Relaxed structures: P42/mnm TaO2(110) on P21/m TaS3(10-1)

5 cells of TaO2(110) on 2 of TaS3(10-1), with [1-10] along [010]; the film is strained by +4.8% and −4.3% in the plane and −0.9% along its normal. The learned potential PET-MAD placed the film on the substrate, for up to three pairs of terminations. DFT then relaxed up to 6 Å on each side of the interface, with the rest of the substrate held and the rest of the film rigid, and the same atoms of each slab alone.

The interface (80 O, 72 S and 64 Ta atoms), relaxed in r2SCAN+rVV10:
216
Lattice="6.6955 0 0 0 14.9459 0 0 0 44.8" pbc="T T F"
S 0.836 9.718 6.682
S 4.184 9.718 6.682
S 2.508 0.21 7.397
S 5.855 0.21 7.397
S 2.514 3.024 7.426
S 5.861 3.024 7.426
S 2.509 12.326 7.508
S 5.857 12.326 7.508
S 2.507 5.113 7.696
S 5.855 5.113 7.696
S 0.835 8.158 8.042
S 4.183 8.158 8.042
Ta 2.509 9.973 8.546
Ta 5.857 9.973 8.546
Ta 0.835 13.844 8.623
Ta 4.183 13.844 8.623
Ta 0.837 3.886 9.114
Ta 4.184 3.886 9.114
S 0.838 1.412 9.811
S 4.186 1.412 9.811
S 0.837 11.243 9.863
S 4.184 11.243 9.863
S 0.836 6.194 10.238
S 4.184 6.194 10.238
S 2.51 13.888 10.507
S 5.857 13.888 10.507
S 2.511 3.73 10.943
S 5.858 3.73 10.943
S 2.511 8.822 10.87
S 5.858 8.822 10.87
Ta 2.511 1.255 11.64
Ta 5.859 1.255 11.64
Ta 2.511 6.221 12.116
Ta 5.859 6.221 12.116
Ta 0.837 10.091 12.186
Ta 4.185 10.091 12.186
S 2.511 11.911 12.664
S 5.859 11.911 12.664
S 0.837 0.037 13.055
S 4.185 0.037 13.055
S 0.837 7.744 13.243
S 4.185 7.744 13.243
S 0.837 2.124 13.313
S 4.185 2.124 13.313
S 0.837 4.911 13.359
S 4.185 4.911 13.359
S 2.511 10.363 14.038
S 5.859 10.363 14.038
S 0.837 12.991 15.663
S 4.185 12.991 15.663
S 2.511 3.497 16.342
S 5.859 3.497 16.342
S 2.511 6.283 16.388
S 5.859 6.283 16.388
S 2.511 0.664 16.458
S 5.859 0.664 16.458
S 2.511 8.37 16.646
S 5.859 8.37 16.646
S 0.837 11.442 17.037
S 4.185 11.442 17.037
Ta 2.511 13.263 17.515
Ta 5.859 13.263 17.515
Ta 0.837 2.186 17.585
Ta 4.185 2.186 17.585
Ta 0.837 7.153 18.061
Ta 4.185 7.153 18.061
S 0.834 4.676 18.766
S 4.187 4.676 18.768
S 0.837 14.54 18.825
S 4.184 14.534 18.834
S 0.838 9.473 19.196
S 4.193 9.469 19.201
S 2.51 2.197 19.464
S 5.858 2.209 19.465
S 2.516 12.076 19.806
S 5.855 12.069 19.786
S 2.512 6.998 19.903
S 5.858 7 19.906
Ta 2.51 4.503 20.597
Ta 5.859 4.51 20.608
Ta 2.517 9.526 21.07
Ta 5.87 9.552 21.088
Ta 0.835 13.373 21.08
Ta 4.19 13.369 21.102
S 5.857 0.253 21.618
S 2.495 14.831 21.937
S 0.841 3.282 22.034
S 4.178 3.278 22.036
S 0.878 11.098 22.207
S 4.167 11.091 22.204
S 0.843 5.357 22.286
S 4.177 5.357 22.301
S 0.843 8.238 22.319
S 4.192 8.234 22.338
S 5.885 13.61 22.931
S 3.003 13.318 24.658
O 6.136 5.677 25.247
O 6.198 2.744 25.331
O 6.233 8.674 25.316
O 1.781 4.175 25.385
O 6.249 11.858 25.52
O 6.12 14.546 25.596
O 1.681 7.429 26.201
O 1.663 10.204 26.256
O 1.534 1.109 26.378
Ta 6.134 1.252 26.446
Ta 6.381 7.045 26.406
O 4.245 10.237 26.354
Ta 6.341 10.217 26.364
Ta 2.688 5.568 26.483
O 4.259 7.282 26.549
Ta 2.903 11.868 26.528
O 4.127 1.227 26.564
Ta 0.066 4.185 26.552
O 4.107 4.214 26.576
Ta 2.862 14.591 26.694
Ta 2.621 2.895 26.765
Ta 3.029 8.732 26.751
Ta 6.198 13.188 27.077
O 1.45 13.237 27.206
O 4.276 13.233 27.363
O 6.251 2.79 28.021
O 6.159 5.7 28.014
O 6.377 8.683 27.953
O 6.249 11.355 28.033
O 6.259 0.067 28.085
O 2.77 5.864 28.436
O 2.791 11.545 28.479
O 2.837 8.749 28.608
O 2.783 2.695 28.722
O 2.837 14.807 28.774
Ta 6.345 8.761 29.896
Ta 6.24 2.788 29.963
Ta 2.873 4.492 29.955
Ta 6.086 5.66 29.963
Ta 2.921 7.115 30.035
O 4.886 7.395 30.002
Ta 6.173 11.871 29.953
Ta 2.917 12.97 29.956
Ta 6.256 14.558 29.982
O 4.884 1.264 30.103
O 4.756 4.057 30.121
O 0.903 4.253 30.123
O 0.869 7.21 30.075
O 4.902 10.115 30.059
O 0.906 10.242 30.132
Ta 2.942 10.33 30.078
Ta 2.886 1.236 30.176
O 0.877 1.259 30.15
O 1.015 13.229 30.25
O 4.743 13.376 30.323
O 2.852 2.758 31.489
O 2.852 5.747 31.489
O 2.852 8.736 31.489
O 2.852 11.726 31.489
O 2.852 14.715 31.489
O 6.199 2.758 32.072
O 6.199 5.747 32.072
O 6.199 8.737 32.072
O 6.199 11.726 32.072
O 6.199 14.715 32.072
O 4.222 1.268 33.489
Ta 6.199 1.261 33.45
Ta 2.855 2.762 33.52
O 4.222 4.257 33.489
Ta 6.199 4.25 33.45
Ta 2.855 5.751 33.52
O 4.222 7.247 33.489
Ta 6.199 7.24 33.45
Ta 2.855 8.741 33.52
O 4.222 10.236 33.489
Ta 6.199 10.229 33.45
Ta 2.855 11.73 33.52
O 4.222 13.225 33.489
Ta 6.199 13.218 33.45
Ta 2.855 14.719 33.52
O 1.48 1.269 33.601
O 1.48 4.258 33.601
O 1.48 7.247 33.601
O 1.48 10.236 33.601
O 1.48 13.226 33.601
O 6.127 2.761 34.912
O 6.127 5.75 34.912
O 6.127 8.739 34.912
O 6.127 11.728 34.912
O 6.127 14.718 34.912
O 3.01 2.759 35.571
O 3.01 5.748 35.571
O 3.01 8.738 35.571
O 3.01 11.727 35.571
O 3.01 14.716 35.571
Ta 6.294 2.745 36.782
Ta 6.294 5.735 36.782
Ta 6.294 8.724 36.782
Ta 6.294 11.713 36.782
Ta 6.294 14.702 36.782
O 0.988 1.254 36.955
Ta 3.09 1.262 37.041
O 0.988 4.243 36.955
Ta 3.09 4.251 37.041
O 0.988 7.232 36.955
Ta 3.09 7.24 37.041
O 0.988 10.221 36.955
Ta 3.09 10.23 37.041
O 0.988 13.211 36.955
Ta 3.09 13.219 37.041
O 5.116 1.25 37.514
O 5.116 4.239 37.514
O 5.116 7.228 37.514
O 5.116 10.217 37.514
O 5.116 13.206 37.514
O 2.884 2.757 38.221
O 2.884 5.746 38.221
O 2.884 8.735 38.221
O 2.884 11.724 38.221
O 2.884 14.713 38.221

The slab of P21/m TaS3(10-1) alone (72 S and 24 Ta atoms), relaxed in r2SCAN+rVV10:
96
Lattice="6.6955 0 0 0 14.9459 0 0 0 30.24" pbc="T T F"
S 0.836 9.718 6.95
S 4.184 9.718 6.95
S 2.508 0.21 7.665
S 5.855 0.21 7.665
S 2.514 3.024 7.694
S 5.861 3.024 7.694
S 2.509 12.326 7.776
S 5.857 12.326 7.776
S 2.507 5.113 7.964
S 5.855 5.113 7.964
S 0.835 8.158 8.31
S 4.183 8.158 8.31
Ta 2.509 9.973 8.814
Ta 5.857 9.973 8.814
Ta 0.835 13.844 8.892
Ta 4.183 13.844 8.892
Ta 0.837 3.886 9.382
Ta 4.184 3.886 9.382
S 0.838 1.412 10.079
S 4.186 1.412 10.079
S 0.837 11.243 10.131
S 4.184 11.243 10.131
S 0.836 6.194 10.506
S 4.184 6.194 10.506
S 2.51 13.888 10.775
S 5.857 13.888 10.775
S 2.511 8.822 11.139
S 5.858 8.822 11.139
S 2.511 3.73 11.211
S 5.858 3.73 11.211
Ta 2.511 1.255 11.909
Ta 5.859 1.255 11.909
Ta 2.511 6.221 12.384
Ta 5.859 6.221 12.384
Ta 0.837 10.091 12.454
Ta 4.185 10.091 12.454
S 2.511 11.911 12.933
S 5.859 11.911 12.933
S 0.837 0.037 13.323
S 4.185 0.037 13.323
S 0.837 7.744 13.511
S 4.185 7.744 13.511
S 0.837 2.124 13.581
S 4.185 2.124 13.581
S 0.837 4.911 13.627
S 4.185 4.911 13.627
S 2.511 10.363 14.306
S 5.859 10.363 14.306
S 0.837 12.991 15.932
S 4.185 12.991 15.932
S 2.511 3.497 16.61
S 5.859 3.497 16.61
S 2.511 0.664 16.726
S 5.859 0.664 16.726
S 2.511 6.283 16.656
S 5.859 6.283 16.656
S 2.511 8.37 16.914
S 5.859 8.37 16.914
S 0.837 11.442 17.305
S 4.185 11.442 17.305
Ta 2.511 13.263 17.783
Ta 5.859 13.263 17.783
Ta 0.837 2.186 17.854
Ta 4.185 2.186 17.854
Ta 0.837 7.153 18.329
Ta 4.185 7.153 18.329
S 0.837 4.674 19.031
S 4.185 4.674 19.031
S 0.837 14.537 19.103
S 4.185 14.537 19.103
S 0.837 9.475 19.451
S 4.185 9.475 19.451
S 2.511 2.204 19.739
S 5.859 2.204 19.739
S 2.512 12.098 20.098
S 5.859 12.098 20.098
S 2.511 7.002 20.164
S 5.859 7.002 20.164
Ta 2.511 4.522 20.868
Ta 5.859 4.522 20.868
Ta 2.511 9.502 21.332
Ta 5.859 9.502 21.332
Ta 0.838 13.364 21.422
Ta 4.185 13.364 21.422
S 2.512 0.24 21.934
S 5.86 0.241 21.935
S 0.838 3.3 22.293
S 4.186 3.3 22.293
S 0.837 5.397 22.541
S 4.185 5.397 22.541
S 0.837 11.018 22.461
S 4.185 11.018 22.461
S 0.837 8.189 22.569
S 4.185 8.189 22.569
S 2.511 13.616 23.287
S 5.859 13.616 23.287

The strained slab of P42/mnm TaO2(110) alone (80 O and 40 Ta atoms), relaxed in r2SCAN+rVV10:
120
Lattice="6.6955 0 0 0 14.9459 0 0 0 25.92" pbc="T T F"
O 6.26 2.801 6.532
O 6.256 5.679 6.517
O 1.978 4.189 6.625
O 6.464 8.684 6.559
O 6.602 11.714 6.551
O 6.47 14.74 6.559
O 1.856 7.479 7.544
O 1.857 1.016 7.621
O 4.522 10.278 7.569
O 4.522 13.162 7.579
Ta 6.533 1.422 7.696
Ta 2.791 5.648 7.738
Ta 6.533 7.043 7.69
Ta 6.536 10.16 7.659
O 1.858 10.267 7.677
O 1.852 13.182 7.71
Ta 6.536 13.256 7.659
Ta 0.285 4.229 7.835
O 4.434 1.141 7.931
Ta 2.789 2.839 7.937
O 4.166 4.238 7.902
O 4.432 7.345 7.888
Ta 3.208 8.89 8.197
Ta 3.217 14.54 8.235
Ta 3.241 11.715 8.407
O 6.331 2.741 9.239
O 6.309 5.702 9.237
O 6.524 8.769 9.201
O 6.282 11.72 9.171
O 6.5 14.661 9.202
O 2.873 5.888 9.684
O 2.9 2.656 9.902
O 2.688 8.665 10.001
O 2.053 11.698 9.956
O 2.784 14.847 10.046
Ta 2.92 4.507 11.145
Ta 5.896 11.705 11.132
Ta 2.964 13.055 11.13
Ta 6.278 2.865 11.212
Ta 6.195 5.556 11.206
O 4.984 7.3 11.207
Ta 6.498 8.664 11.211
O 4.967 9.949 11.224
Ta 2.994 10.376 11.151
O 4.936 13.466 11.246
Ta 6.428 14.752 11.208
O 4.956 1.219 11.267
O 4.759 4.069 11.291
O 1.024 4.209 11.307
O 0.94 7.098 11.323
Ta 3.028 7.136 11.291
O 0.972 1.31 11.368
Ta 2.99 1.357 11.431
O 0.801 10.268 11.401
O 0.813 13.192 11.374
O 2.874 2.772 12.682
O 2.874 5.761 12.682
O 2.874 8.75 12.682
O 2.874 11.739 12.682
O 2.874 14.729 12.682
O 6.221 2.772 13.266
O 6.221 5.761 13.266
O 6.221 8.751 13.266
O 6.221 11.74 13.266
O 6.221 14.729 13.266
Ta 6.221 1.275 14.644
Ta 6.221 4.264 14.644
Ta 6.221 7.253 14.644
Ta 6.221 10.243 14.644
Ta 6.221 13.232 14.644
O 4.244 1.282 14.683
Ta 2.877 2.776 14.713
O 4.244 4.271 14.683
Ta 2.877 5.765 14.713
O 4.244 7.261 14.683
Ta 2.877 8.755 14.713
O 4.244 10.25 14.683
Ta 2.877 11.744 14.713
O 4.244 13.239 14.683
Ta 2.877 14.733 14.713
O 1.502 1.283 14.795
O 1.502 4.272 14.795
O 1.502 7.261 14.795
O 1.502 10.25 14.795
O 1.502 13.239 14.795
O 6.149 2.775 16.106
O 6.149 5.764 16.106
O 6.149 8.753 16.106
O 6.149 11.742 16.106
O 6.149 14.731 16.106
O 3.032 2.773 16.764
O 3.032 5.762 16.764
O 3.032 8.752 16.764
O 3.032 11.741 16.764
O 3.032 14.73 16.764
Ta 6.316 2.759 17.975
Ta 6.316 5.748 17.975
Ta 6.316 8.738 17.975
Ta 6.316 11.727 17.975
Ta 6.316 14.716 17.975
O 1.01 1.268 18.148
O 1.01 4.257 18.148
O 1.01 7.246 18.148
O 1.01 10.235 18.148
O 1.01 13.225 18.148
Ta 3.112 1.276 18.234
Ta 3.112 4.265 18.234
Ta 3.112 7.254 18.234
Ta 3.112 10.243 18.234
Ta 3.112 13.233 18.234
O 5.138 1.264 18.707
O 5.138 4.253 18.707
O 5.138 7.242 18.707
O 5.138 10.231 18.707
O 5.138 13.22 18.707
O 2.906 2.771 19.414
O 2.906 5.76 19.414
O 2.906 8.749 19.414
O 2.906 11.738 19.414
O 2.906 14.727 19.414
